Relaxed point defects in Tm2TiO5 (Pnma)

Each is one defect in a periodic cell, named by the atoms that it adds and removes. Nearby atoms may have rearranged, and its site needn't be the most stable one. Unless it was free, the lattice is the bulk crystal's, which may come from another functional.

One interstitial Tm atom (O60Ti12Tm25, charge +3), relaxed in HSE06:
97
Lattice="10.1788 0 0 0 10.8595 0 0 0 11.119" pbc="T T T"
Tm 9.732 8.148 0.119
O 1.748 8.148 0.43
O 2.239 0.874 0.491
O 2.241 4.558 0.492
Tm 3.641 2.715 0.64
Tm 3.739 6.267 0.675
Tm 3.736 10.024 0.674
O 4.906 8.146 1.148
O 4.97 0.919 1.17
O 7.648 0.914 1.238
O 4.972 4.513 1.169
O 7.653 4.518 1.238
Ti 8.396 2.716 1.301
O 7.677 8.147 1.373
Ti 8.278 6.231 1.462
Ti 8.278 10.063 1.463
O 10.108 2.715 1.701
O 10.022 6.501 1.733
O 10.022 9.794 1.734
Tm 1.192 0.913 2.497
O 2.461 2.716 2.539
Tm 1.192 4.519 2.497
O 2.482 6.35 2.552
O 2.482 9.942 2.553
Tm 1.264 8.146 2.694
O 7.567 2.716 2.988
Tm 6.208 0.953 3.126
Tm 6.209 4.479 3.126
O 7.489 6.301 3.096
Tm 6.205 8.146 3.149
O 7.489 9.991 3.096
O 5.025 2.717 3.885
O 5.034 6.309 3.874
O 5.034 9.982 3.875
O 2.628 0.916 4.263
Ti 3.296 2.716 4.262
O 2.628 4.516 4.263
Ti 3.323 6.308 4.28
O 2.708 8.146 4.342
Ti 3.323 9.984 4.28
O 10.095 0.887 4.357
O 10.094 4.545 4.356
O 10.124 8.146 4.442
Tm 8.8 2.716 4.919
Tm 8.79 6.325 4.95
Tm 8.79 9.967 4.95
O 7.356 0.945 5.064
O 7.357 4.489 5.064
O 7.379 8.146 5.053
O 2.782 2.716 6.062
O 2.803 6.3 6.071
O 2.803 9.991 6.071
Tm 1.357 0.913 6.188
Tm 1.358 4.519 6.188
Tm 1.377 8.146 6.202
O 0.052 2.716 6.715
O 0.056 6.324 6.705
O 0.056 9.967 6.705
O 7.497 6.313 6.823
O 7.496 9.979 6.822
Ti 6.839 0.937 6.866
O 7.548 2.717 6.878
Ti 6.839 4.496 6.867
Ti 6.863 8.146 6.866
O 5.12 0.946 7.273
O 5.12 4.487 7.272
O 5.158 8.146 7.277
Tm 3.853 2.716 8.023
Tm 3.967 6.3 7.996
O 2.708 8.146 7.998
Tm 3.967 9.992 7.996
O 2.59 0.89 8.102
O 2.589 4.543 8.102
Tm 8.965 6.284 8.513
Tm 8.965 10.008 8.512
O 7.663 0.895 8.6
Tm 8.999 2.716 8.634
O 7.663 4.537 8.6
O 7.721 8.146 8.555
O 0.179 8.145 9.218
O 0.055 0.872 9.366
O 0.055 4.56 9.367
Ti 1.949 8.145 9.655
Ti 1.767 0.894 9.783
O 2.392 2.716 9.834
Ti 1.767 4.538 9.784
O 2.6 6.372 9.832
O 2.6 9.92 9.83
O 5.13 2.717 9.959
O 5.286 6.32 9.973
O 5.286 9.971 9.974
Tm 6.406 0.978 10.439
Tm 6.408 4.455 10.44
Tm 6.429 8.145 10.465
O 7.891 2.716 10.611
O 8.243 6.562 10.678
O 8.245 9.731 10.678

One interstitial Tm atom (O60Ti12Tm25, charge +2, atomic moments summing to 0.9 μB), loosely relaxed in HSE06:
97
Lattice="10.1788 0 0 0 10.8595 0 0 0 11.119" pbc="T T T"
Tm 9.717 8.255 0.174
O 1.822 8.136 0.431
O 2.22 0.865 0.485
O 2.232 4.552 0.491
Tm 3.634 2.703 0.642
Tm 3.731 6.279 0.665
Tm 3.726 10.007 0.662
O 4.935 0.916 1.173
O 7.58 0.99 1.238
O 4.955 4.509 1.167
O 7.626 4.524 1.228
O 4.91 8.145 1.152
Ti 8.378 2.724 1.298
O 7.703 8.099 1.38
Ti 8.309 6.236 1.454
Ti 8.251 10.115 1.474
O 10.098 2.712 1.703
O 10.057 6.484 1.732
O 10.111 9.743 1.755
Tm 1.155 0.862 2.479
O 2.445 2.699 2.536
Tm 1.191 4.512 2.495
O 2.498 6.339 2.552
O 2.518 9.936 2.553
Tm 1.262 8.15 2.69
O 7.568 2.74 3.007
Tm 6.205 0.961 3.121
Tm 6.213 4.491 3.118
O 7.516 6.286 3.106
Tm 6.242 8.153 3.13
O 7.481 10.002 3.134
O 5.01 2.72 3.876
O 5.043 6.315 3.877
O 5.04 9.984 3.895
O 2.613 0.905 4.263
Ti 3.282 2.706 4.25
O 2.628 4.51 4.261
Ti 3.331 6.306 4.275
O 2.716 8.14 4.348
Ti 3.331 9.978 4.281
O 10.09 0.89 4.366
O 10.099 4.54 4.364
O 10.131 8.135 4.457
Tm 8.797 2.719 4.921
Tm 8.788 9.964 4.938
Tm 8.796 6.324 4.955
O 7.354 0.96 5.067
O 7.353 4.492 5.07
O 7.388 8.136 5.055
O 2.781 2.711 6.058
O 2.809 6.291 6.07
O 2.799 9.986 6.076
Tm 1.354 0.907 6.186
Tm 1.361 4.517 6.187
Tm 1.38 8.142 6.203
O 0.054 2.717 6.714
O 0.067 6.32 6.719
O 0.06 9.964 6.703
O 7.503 6.313 6.826
O 7.488 9.98 6.813
Ti 6.836 0.938 6.863
O 7.544 2.724 6.88
Ti 6.841 4.504 6.87
Ti 6.86 8.143 6.861
O 5.115 0.943 7.261
O 5.12 4.487 7.272
O 5.151 8.14 7.256
Tm 3.855 2.711 8.023
Tm 3.968 6.298 8
O 2.712 8.136 8.004
Tm 3.962 9.984 7.998
O 2.592 0.891 8.098
O 2.593 4.532 8.098
Tm 8.966 6.296 8.534
O 7.707 8.146 8.547
Tm 8.953 10.007 8.517
O 7.656 0.902 8.59
Tm 8.992 2.72 8.633
O 7.662 4.546 8.601
O 0.172 8.163 9.239
O 0.052 0.881 9.353
O 0.057 4.551 9.362
Ti 1.937 8.134 9.664
Ti 1.761 0.888 9.778
O 2.394 2.71 9.833
Ti 1.766 4.531 9.783
O 2.592 6.351 9.82
O 2.582 9.922 9.816
O 5.129 2.712 9.958
O 5.287 6.331 9.973
O 5.269 9.967 9.964
Tm 6.402 4.456 10.442
Tm 6.416 0.963 10.45
Tm 6.459 8.165 10.499
O 7.898 2.731 10.591
O 8.229 9.767 10.623
O 8.267 6.567 10.668

One interstitial Tm atom (O60Ti12Tm25, charge +1), loosely relaxed in HSE06:
97
Lattice="10.1788 0 0 0 10.8595 0 0 0 11.119" pbc="T T T"
O 1.942 0.674 0.477
O 2.284 4.522 0.546
O 1.95 8.296 0.556
Tm 3.726 9.89 0.587
Tm 3.787 2.774 0.681
Tm 3.777 6.305 0.67
O 4.917 0.901 1.16
O 5.064 4.523 1.182
O 4.951 8.129 1.192
O 7.62 0.9 1.329
O 7.798 4.533 1.313
O 7.636 8.171 1.331
Ti 8.431 2.711 1.36
Ti 8.437 6.353 1.37
Ti 8.276 9.974 1.465
O 10.14 2.691 1.788
O 10.141 6.345 1.818
O 10.025 9.926 1.918
O 2.536 2.689 2.53
Tm 1.21 4.515 2.505
Tm 1.232 0.929 2.586
O 2.545 6.329 2.555
Tm 1.242 8.087 2.633
O 2.493 9.942 2.595
O 7.596 2.712 3.044
O 7.597 6.344 3.049
Tm 6.224 0.934 3.128
Tm 6.333 4.528 3.113
Tm 6.24 8.12 3.137
O 7.479 9.964 3.125
O 5.073 2.745 3.867
O 5.087 6.296 3.889
O 5.048 9.959 3.901
O 2.686 0.919 4.307
Ti 3.352 2.727 4.266
O 2.654 4.506 4.259
Ti 3.364 6.296 4.276
O 2.711 8.113 4.334
Ti 3.336 9.95 4.28
O 10.128 0.916 4.417
O 10.142 4.52 4.424
O 10.127 8.136 4.444
Tm 8.81 9.96 4.932
Tm 8.83 2.72 4.952
Tm 8.839 6.328 4.956
O 7.382 0.944 5.067
O 7.416 4.53 5.086
O 7.397 8.119 5.064
O 2.844 2.734 6.065
O 2.849 6.266 6.068
O 2.801 9.962 6.087
Tm 1.399 0.91 6.184
Tm 1.401 4.515 6.22
Tm 1.403 8.129 6.202
O 0.062 9.969 6.681
O 0.094 2.7 6.761
O 0.106 6.34 6.762
O 7.488 9.961 6.793
Ti 6.852 0.926 6.867
O 7.565 2.726 6.876
Ti 6.923 4.535 6.901
O 7.588 6.341 6.876
Ti 6.869 8.124 6.865
O 5.157 8.12 7.246
O 5.139 0.902 7.258
O 5.192 4.507 7.265
O 2.661 0.948 8.04
Tm 3.975 2.733 8.034
Tm 4.01 6.274 8.02
O 2.695 8.068 7.983
Tm 3.918 9.917 8.05
O 2.638 4.488 8.116
Tm 8.938 9.969 8.467
O 7.671 0.905 8.587
Tm 9.008 2.722 8.647
O 7.759 4.549 8.604
O 7.674 8.169 8.589
Tm 9.081 6.396 8.677
O 0.084 0.837 9.38
O 0.098 4.512 9.425
O 0.059 8.388 9.386
Ti 1.844 0.99 9.686
Ti 1.991 7.939 9.666
O 2.394 9.995 9.747
Ti 1.824 4.516 9.833
O 2.57 2.714 9.912
O 2.676 6.232 9.876
O 5.249 2.727 9.967
O 5.316 6.297 9.956
O 5.288 9.976 9.982
Tm 6.469 0.952 10.488
Tm 6.565 4.535 10.5
Tm 6.475 8.097 10.476
O 7.972 2.693 10.654
O 8 6.375 10.661
O 8.31 9.962 10.707
Tm 0.508 9.77 10.962

Ti in place of one Tm atom (O60Ti13Tm23, charge -1, atomic moments summing to 1.8 μB), loosely relaxed in r2SCAN:
96
Lattice="10.1788 0 0 0 10.8595 0 0 0 11.119" pbc="T T T"
O 2.303 4.537 0.526
O 2.302 8.146 0.526
O 2.225 0.912 0.565
Tm 3.688 2.705 0.641
Tm 3.711 6.341 0.629
Tm 3.686 9.978 0.641
O 5.02 0.91 1.169
O 5.044 4.525 1.176
O 5.042 8.158 1.175
O 7.74 0.91 1.263
Ti 8.48 2.697 1.307
O 7.797 4.524 1.271
Ti 8.457 6.341 1.299
O 7.792 8.157 1.27
Ti 8.479 9.981 1.306
O 0.024 2.675 1.727
O 0.011 6.341 1.697
O 0.022 10 1.727
Ti 1.301 0.909 2.481
O 2.519 2.703 2.542
Tm 1.225 4.508 2.502
O 2.526 6.341 2.547
Tm 1.223 8.173 2.503
O 2.517 9.98 2.543
O 7.632 2.716 3.005
O 7.624 6.341 3.003
O 7.631 9.964 3.005
Tm 6.307 0.911 3.056
Tm 6.32 4.523 3.055
Tm 6.319 8.158 3.056
O 5.098 2.717 3.836
O 5.1 6.341 3.843
O 5.099 9.964 3.833
Ti 3.35 2.703 4.24
Ti 3.361 6.343 4.25
Ti 3.351 9.981 4.24
O 2.669 0.912 4.286
O 2.683 4.528 4.28
O 2.683 8.155 4.28
O 10.155 0.908 4.388
O 10.131 4.538 4.383
O 10.131 8.143 4.385
Tm 8.842 2.705 4.908
Tm 8.809 6.34 4.928
Tm 8.839 9.977 4.907
O 7.397 0.912 5.038
O 7.393 4.529 5.041
O 7.392 8.153 5.041
O 2.794 2.724 6.074
O 2.794 6.34 6.074
O 2.793 9.959 6.075
Tm 1.392 0.912 6.175
Tm 1.39 4.526 6.181
Tm 1.392 8.155 6.182
O 0.058 2.725 6.735
O 0.056 6.341 6.736
O 0.058 9.955 6.733
Ti 6.823 0.913 6.849
O 7.507 2.719 6.82
O 7.5 6.343 6.824
O 7.506 9.966 6.82
Ti 6.826 4.526 6.851
Ti 6.825 8.159 6.851
O 5.087 0.912 7.244
O 5.091 4.53 7.248
O 5.09 8.153 7.249
O 2.566 0.912 8.117
Tm 3.859 2.713 8.061
O 2.567 4.533 8.107
Tm 3.875 6.341 8.059
O 2.567 8.15 8.108
Tm 3.859 9.971 8.061
O 7.636 0.912 8.56
Tm 8.962 2.718 8.615
O 7.646 4.53 8.562
Tm 8.959 6.341 8.617
O 7.647 8.153 8.562
Tm 8.962 9.965 8.615
O 10.154 0.912 9.398
O 10.173 4.532 9.412
O 10.173 8.151 9.413
Ti 1.709 0.914 9.848
Ti 1.734 4.529 9.823
Ti 1.734 8.156 9.823
O 2.414 2.726 9.86
O 5.148 2.722 9.942
O 2.418 6.343 9.85
O 5.148 6.34 9.944
O 2.415 9.959 9.86
O 5.148 9.96 9.943
Tm 6.46 0.912 10.487
Tm 6.473 4.522 10.497
Tm 6.471 8.16 10.495
O 7.9 2.717 10.604
O 7.883 6.341 10.605
O 7.899 9.965 10.602

Ti in place of one Tm atom (O60Ti13Tm23, atomic moments summing to 0.9 μB), loosely relaxed in r2SCAN:
96
Lattice="10.1788 0 0 0 10.8595 0 0 0 11.119" pbc="T T T"
O 2.29 4.522 0.525
O 2.288 8.151 0.527
O 2.201 0.91 0.58
Tm 3.712 6.337 0.641
Tm 3.695 2.701 0.656
Tm 3.688 9.972 0.663
O 5.006 0.904 1.166
O 5.035 4.518 1.17
O 5.033 8.157 1.173
O 7.721 0.906 1.258
Ti 8.473 2.683 1.302
O 7.798 4.514 1.267
Ti 8.452 6.335 1.295
O 7.798 8.156 1.268
Ti 8.472 9.988 1.304
O 0.02 2.625 1.742
O 0.006 6.333 1.701
O 0.016 10.046 1.748
Ti 1.281 0.907 2.528
Tm 1.203 4.499 2.502
Tm 1.2 8.168 2.501
O 2.466 2.651 2.556
O 2.51 6.336 2.553
O 2.457 10.023 2.572
O 7.616 2.709 2.998
Tm 6.317 4.517 3.046
O 7.612 6.334 2.999
Tm 6.316 8.151 3.047
O 7.613 9.96 2.999
Tm 6.301 0.907 3.05
O 5.074 2.71 3.83
O 5.088 6.334 3.836
O 5.078 9.96 3.835
Ti 3.338 2.701 4.249
Ti 3.355 6.336 4.241
O 0.029 0.891 4.303
O 2.636 0.903 4.269
O 2.681 4.513 4.265
O 2.679 8.16 4.267
Ti 3.345 9.968 4.259
O 10.129 4.532 4.388
O 10.13 8.138 4.388
Tm 8.83 2.701 4.891
Tm 8.799 6.335 4.922
Tm 8.821 9.96 4.894
O 7.413 0.905 5.031
O 7.394 4.516 5.033
O 7.391 8.151 5.034
O 2.809 2.708 6.069
O 2.796 6.336 6.058
O 2.806 9.963 6.075
Tm 1.382 0.908 6.186
Tm 1.384 4.524 6.185
Tm 1.382 8.145 6.188
O 0.059 2.71 6.713
O 0.058 6.334 6.729
O 0.059 9.962 6.712
Ti 6.829 0.905 6.846
O 7.511 2.713 6.812
Ti 6.824 4.519 6.847
O 7.5 6.335 6.819
Ti 6.823 8.15 6.849
O 7.509 9.956 6.814
O 5.091 0.905 7.251
O 5.089 4.523 7.256
O 5.088 8.149 7.257
O 2.557 0.906 8.13
Tm 3.872 2.706 8.067
O 2.565 4.521 8.116
Tm 3.878 6.336 8.061
O 2.564 8.151 8.118
Tm 3.873 9.965 8.072
O 7.645 0.906 8.557
Tm 8.956 2.712 8.608
O 7.651 4.522 8.559
Tm 8.954 6.336 8.613
O 7.65 8.148 8.561
Tm 8.956 9.959 8.609
O 10.172 0.906 9.409
O 0.002 4.523 9.41
O 0.002 8.149 9.411
Ti 1.733 4.523 9.825
Ti 1.733 8.15 9.826
Ti 1.714 0.908 9.855
O 2.416 2.709 9.87
O 2.413 6.336 9.858
O 5.14 6.335 9.95
O 2.415 9.965 9.872
O 5.139 2.716 9.954
O 5.136 9.957 9.961
Tm 6.462 0.907 10.481
Tm 6.478 4.517 10.493
Tm 6.476 8.153 10.495
O 7.903 2.708 10.597
O 7.883 6.336 10.6
O 7.902 9.963 10.598

Ti in place of one Tm atom (O120Ti25Tm47, charge +1), loosely relaxed in r2SCAN:
192
Lattice="-10.1788 -10.8595 0 10.1788 -10.8595 0 -10.1788 0 11.119" pbc="T T T"
O 2.292 -17.194 0.509
O -7.887 -13.574 0.509
O 2.29 -13.574 0.501
O -7.877 -9.954 0.5
O 2.301 -9.955 0.493
O 2.29 -6.335 0.501
Tm -6.464 -15.385 0.62
Tm 3.716 -15.382 0.62
Tm -6.456 -11.769 0.611
Tm 3.711 -11.759 0.615
Tm -6.455 -8.139 0.611
Tm 3.71 -8.149 0.614
O -5.142 -17.195 1.167
O -5.141 -13.575 1.173
O 5.038 -13.573 1.166
O -5.144 -9.954 1.173
O 5.04 -9.954 1.167
O -5.14 -6.334 1.173
Ti -1.725 -19.009 1.289
O -2.411 -17.202 1.267
Ti -1.728 -15.39 1.3
O -2.407 -13.577 1.271
Ti -1.727 -11.766 1.306
O -2.406 -9.955 1.272
O 7.766 -9.955 1.26
Ti -1.726 -8.145 1.305
O -2.405 -6.333 1.27
Ti -1.726 -4.521 1.298
O -2.41 -2.708 1.265
Ti -1.725 -0.902 1.288
O 0.009 -19.015 1.717
O 0.007 -15.401 1.715
O -10.169 -11.753 1.717
O 0.007 -11.771 1.709
O 0.008 -8.139 1.707
O 0.008 -4.508 1.714
Tm 1.23 -17.204 2.497
Tm -8.948 -13.566 2.497
Tm 1.225 -13.578 2.495
O -7.629 -11.753 2.544
O 2.536 -11.769 2.545
Tm -8.929 -9.954 2.453
Tm 1.228 -9.956 2.488
O -7.626 -8.156 2.545
O 2.536 -8.143 2.545
Tm 1.226 -6.334 2.494
O -7.642 -15.374 2.551
O 2.537 -15.397 2.551
O -2.544 -19.013 3.007
O -2.561 -15.389 3.006
O -2.565 -11.767 3.009
Tm 6.304 -9.955 3.049
O -2.564 -8.142 3.008
O -2.559 -4.52 3.005
O -2.544 -0.897 3.006
Tm -3.868 -17.201 3.054
Tm -3.871 -13.574 3.063
Tm -3.869 -9.954 3.062
Tm -3.869 -6.335 3.061
Tm -3.868 -2.71 3.053
O -5.073 -19.01 3.858
O -5.074 -15.394 3.859
O 5.105 -11.762 3.857
O -5.094 -11.742 3.883
O -5.091 -8.165 3.885
O -5.074 -4.517 3.859
O -7.492 -17.193 4.286
Ti -6.809 -15.392 4.252
O -7.476 -13.562 4.299
O 2.685 -13.581 4.287
Ti 3.367 -11.767 4.253
Ti -6.836 -11.745 4.265
O -7.6 -9.955 4.324
O 2.686 -9.957 4.281
Ti -6.833 -8.165 4.267
Ti 3.367 -8.151 4.253
O -7.476 -6.35 4.299
Ti -6.809 -4.523 4.252
O -0.033 -17.235 4.423
O -0.045 -13.588 4.382
O -10.211 -13.534 4.423
O -0.047 -9.954 4.379
O -0.044 -6.321 4.381
O -10.123 -9.956 4.475
Tm -1.375 -15.385 4.929
Tm -11.556 -11.763 4.909
Tm -1.368 -11.768 4.924
Tm -11.556 -8.148 4.91
Tm -1.368 -8.14 4.924
Tm -1.373 -4.524 4.928
O -2.776 -17.212 5.041
O -2.787 -13.58 5.041
O -12.938 -9.955 5.03
O -2.782 -9.953 5.041
O -2.786 -6.327 5.04
O -2.776 -2.698 5.04
O -7.381 -19.003 6.065
O -7.39 -15.375 6.066
O 2.798 -11.768 6.065
O -7.472 -11.683 6.058
Ti -8.936 -9.956 6.072
O -7.47 -8.227 6.059
O -7.39 -4.537 6.066
Tm -8.802 -17.197 6.187
Tm -8.752 -13.578 6.176
Tm 1.376 -13.573 6.187
Tm 1.382 -9.956 6.179
Tm -8.753 -6.333 6.177
O -10.121 -15.358 6.725
O 0.057 -11.766 6.726
O -10.011 -11.453 6.701
O -10.01 -8.458 6.7
O 0.058 -8.143 6.726
O -10.122 -4.553 6.725
O -2.684 -15.391 6.825
Ti -3.365 -13.565 6.849
O -12.757 -11.762 6.827
O -2.676 -11.761 6.819
Ti -3.362 -9.951 6.848
O -12.758 -8.15 6.827
O -2.675 -8.143 6.819
Ti -3.364 -6.339 6.849
O -2.681 -4.517 6.824
Ti -3.338 -17.201 6.857
Ti -13.518 -13.569 6.857
Ti -13.495 -9.958 6.851
O -5.076 -17.204 7.247
O -5.107 -13.551 7.225
O -15.234 -9.956 7.231
O -5.106 -9.953 7.246
O -5.106 -6.355 7.227
O -5.077 -2.706 7.246
Tm -6.298 -19.003 8.046
Tm -16.478 -11.766 8.046
Tm -6.345 -11.728 8.026
O -7.732 -9.954 8.038
Tm -6.346 -8.179 8.028
O -7.598 -20.814 8.097
O -7.601 -17.189 8.101
Tm -6.292 -15.378 8.05
O -7.605 -13.566 8.093
O -7.606 -6.341 8.094
Tm -6.294 -4.529 8.051
O -7.603 -2.719 8.101
Tm -11.398 -15.382 8.612
O -12.703 -13.563 8.569
O -2.532 -13.576 8.557
Tm -1.218 -11.766 8.607
O -12.724 -9.956 8.581
O -2.528 -9.953 8.554
Tm -1.218 -8.14 8.607
O -12.702 -6.347 8.568
O -2.533 -6.331 8.557
Tm -11.399 -4.526 8.611
Tm -11.395 -11.736 8.667
Tm -11.395 -8.175 8.667
O -10.176 -17.188 9.4
O -10.17 -13.548 9.361
O 0.002 -9.953 9.4
O -10.171 -6.361 9.36
O -10.178 -2.72 9.402
O -10.225 -9.955 9.521
Ti -8.441 -20.811 9.799
O -7.763 -19.001 9.835
Ti -8.441 -17.189 9.806
O -7.76 -15.377 9.834
Ti -8.44 -13.565 9.802
O -17.943 -11.764 9.835
O -7.765 -11.758 9.828
Ti -8.468 -9.954 9.791
O -7.768 -8.15 9.829
Ti -8.442 -6.339 9.802
O -7.762 -4.529 9.835
Ti -8.442 -2.715 9.807
O -5.029 -15.382 9.935
O -15.208 -11.763 9.937
O -5.044 -11.756 9.924
O -5.045 -8.151 9.925
O -15.208 -8.146 9.937
O -5.03 -4.525 9.935
Tm -13.889 -13.578 10.491
Tm -3.713 -13.567 10.478
Tm -13.898 -9.955 10.502
Tm -3.718 -9.954 10.472
Tm -13.888 -6.331 10.49
Tm -3.714 -6.341 10.479
O -12.465 -15.386 10.602
O -12.468 -11.767 10.604
O -2.29 -11.762 10.596
O -12.468 -8.143 10.603
O -2.29 -8.145 10.596
O -12.465 -4.523 10.6

Ti in place of one Tm atom (O60Ti13Tm23, charge +1), loosely relaxed in HSE06:
96
Lattice="10.1788 0 0 0 10.8595 0 0 0 11.119" pbc="T T T"
O 2.292 0.904 0.48
O 2.266 4.525 0.493
O 2.266 8.145 0.493
Tm 3.707 2.714 0.602
Tm 3.707 6.334 0.613
Tm 3.709 9.957 0.602
O 5.026 0.905 1.173
O 5.027 4.526 1.169
O 5.026 8.143 1.168
O 7.759 0.905 1.285
Ti 8.431 2.712 1.319
O 7.761 4.519 1.29
Ti 8.43 6.334 1.324
O 7.761 8.15 1.29
Ti 8.431 9.958 1.319
O 10.149 2.708 1.749
O 10.149 9.963 1.749
O 10.15 6.333 1.753
Tm 1.247 0.905 2.443
O 2.532 2.708 2.545
Tm 1.221 4.519 2.501
Tm 1.221 8.151 2.501
O 2.533 9.963 2.546
O 2.523 6.334 2.558
O 7.604 2.708 3.024
O 7.593 6.334 3.018
O 7.604 9.962 3.024
Tm 6.284 0.905 3.065
Tm 6.293 4.52 3.067
Tm 6.293 8.15 3.067
O 5.055 2.689 3.889
O 5.078 6.333 3.87
O 5.055 9.983 3.89
Ti 3.358 6.334 4.244
O 2.565 0.905 4.318
Ti 3.324 2.695 4.259
O 2.7 4.515 4.298
O 2.701 8.155 4.299
Ti 3.323 9.976 4.259
O 10.141 4.492 4.437
O 10.142 8.175 4.437
O 0.054 0.904 4.49
Tm 8.791 2.714 4.923
Tm 8.799 6.333 4.946
Tm 8.792 9.953 4.923
O 7.412 0.904 5.05
O 7.396 4.514 5.06
O 7.396 8.155 5.06
O 2.705 2.638 6.05
O 2.701 10.034 6.049
Ti 1.232 0.906 6.061
O 2.774 6.334 6.058
Tm 1.42 4.53 6.175
Tm 1.421 8.139 6.175
O 0.17 2.393 6.686
O 0.048 6.332 6.724
O 0.169 10.281 6.686
O 7.591 2.71 6.839
O 7.482 6.333 6.841
O 7.59 9.959 6.838
Ti 6.861 0.904 6.865
Ti 6.836 4.514 6.871
Ti 6.837 8.155 6.871
O 5.127 0.904 7.237
O 5.108 4.495 7.23
O 5.108 8.173 7.229
O 2.483 0.905 8.043
Tm 3.838 2.682 8.023
Tm 3.839 9.986 8.023
O 2.59 4.522 8.089
Tm 3.894 6.334 8.054
O 2.591 8.147 8.088
O 7.636 0.904 8.585
O 7.656 4.514 8.573
Tm 8.953 6.334 8.618
O 7.656 8.154 8.573
Tm 8.957 2.683 8.668
Tm 8.958 9.984 8.667
O 0.032 4.502 9.341
O 0.033 8.166 9.34
O 10.159 0.903 9.499
Ti 1.723 0.904 9.769
O 2.408 2.711 9.817
Ti 1.747 4.52 9.789
O 2.415 6.334 9.819
Ti 1.747 8.149 9.788
O 2.408 9.957 9.817
O 5.134 2.707 9.939
O 5.145 6.333 9.94
O 5.134 9.963 9.938
Tm 6.442 0.905 10.502
Tm 6.461 4.524 10.498
Tm 6.462 8.145 10.498
O 7.893 2.716 10.618
O 7.9 6.334 10.624
O 7.893 9.954 10.618

Ti in place of one Tm atom (O60Ti13Tm23, atomic moments summing to 0.9 μB), relaxed in HSE06:
96
Lattice="10.1788 0 0 0 10.8595 0 0 0 11.119" pbc="T T T"
O 2.293 0.904 0.484
O 2.284 4.524 0.496
O 2.284 8.146 0.497
Tm 3.707 2.708 0.612
Tm 3.714 6.335 0.62
Tm 3.707 9.962 0.612
O 5.035 0.904 1.17
O 5.033 4.527 1.169
O 5.034 8.144 1.17
O 7.763 0.905 1.279
Ti 8.436 2.715 1.31
O 7.759 4.525 1.283
Ti 8.433 6.334 1.314
O 7.76 8.145 1.283
Ti 8.436 9.955 1.31
O 10.159 2.72 1.713
O 10.157 6.333 1.718
O 10.159 9.951 1.713
Tm 1.212 0.905 2.491
O 2.521 2.706 2.55
Tm 1.219 4.521 2.498
Tm 1.219 8.149 2.498
O 2.519 6.334 2.557
O 2.521 9.965 2.55
O 7.609 2.712 3.014
O 7.599 6.334 3.013
O 7.609 9.958 3.013
Tm 6.304 0.905 3.069
Tm 6.304 4.517 3.074
Tm 6.305 8.153 3.074
O 5.059 2.7 3.873
O 5.072 6.333 3.871
O 5.06 9.972 3.872
O 2.611 0.905 4.316
Ti 3.331 2.7 4.259
O 2.683 4.516 4.293
Ti 3.35 6.334 4.257
O 2.684 8.154 4.293
Ti 3.332 9.971 4.259
O 10.163 0.903 4.413
O 10.136 4.516 4.406
O 10.136 8.151 4.405
Tm 8.838 2.687 4.944
Tm 8.795 6.334 4.942
Tm 8.839 9.981 4.943
O 7.392 0.904 5.057
O 7.39 4.52 5.06
O 7.39 8.149 5.06
Ti 1.387 0.906 6.143
O 2.75 2.668 6.06
O 2.78 6.333 6.061
O 2.751 10.002 6.059
Tm 1.383 4.504 6.182
Tm 1.382 8.165 6.182
O 0.107 2.585 6.715
O 0.039 6.332 6.729
O 0.106 10.076 6.715
O 7.536 2.709 6.838
O 7.484 6.334 6.842
O 7.536 9.96 6.838
Ti 6.836 0.905 6.865
Ti 6.829 4.516 6.863
Ti 6.829 8.153 6.863
O 5.102 4.507 7.242
O 5.102 8.162 7.243
O 5.107 0.904 7.258
O 2.491 0.905 8.046
Tm 3.846 2.696 8.031
Tm 3.879 6.334 8.045
Tm 3.846 9.973 8.03
O 2.578 4.526 8.099
O 2.578 8.144 8.098
O 7.656 0.904 8.57
Tm 8.974 2.698 8.622
O 7.662 4.518 8.564
Tm 8.953 6.334 8.618
O 7.662 8.151 8.564
Tm 8.975 9.969 8.621
O 0.024 4.519 9.386
O 0.025 8.15 9.387
O 10.168 0.903 9.476
Ti 1.722 0.905 9.784
O 2.41 2.711 9.82
Ti 1.743 4.523 9.8
O 2.417 6.334 9.829
Ti 1.743 8.146 9.8
O 2.411 9.958 9.82
O 5.134 2.711 9.941
O 5.142 6.334 9.941
O 5.134 9.961 9.94
Tm 6.463 0.905 10.491
Tm 6.466 4.52 10.491
Tm 6.466 8.15 10.492
O 7.887 2.718 10.615
O 7.888 6.334 10.617
O 7.886 9.952 10.615
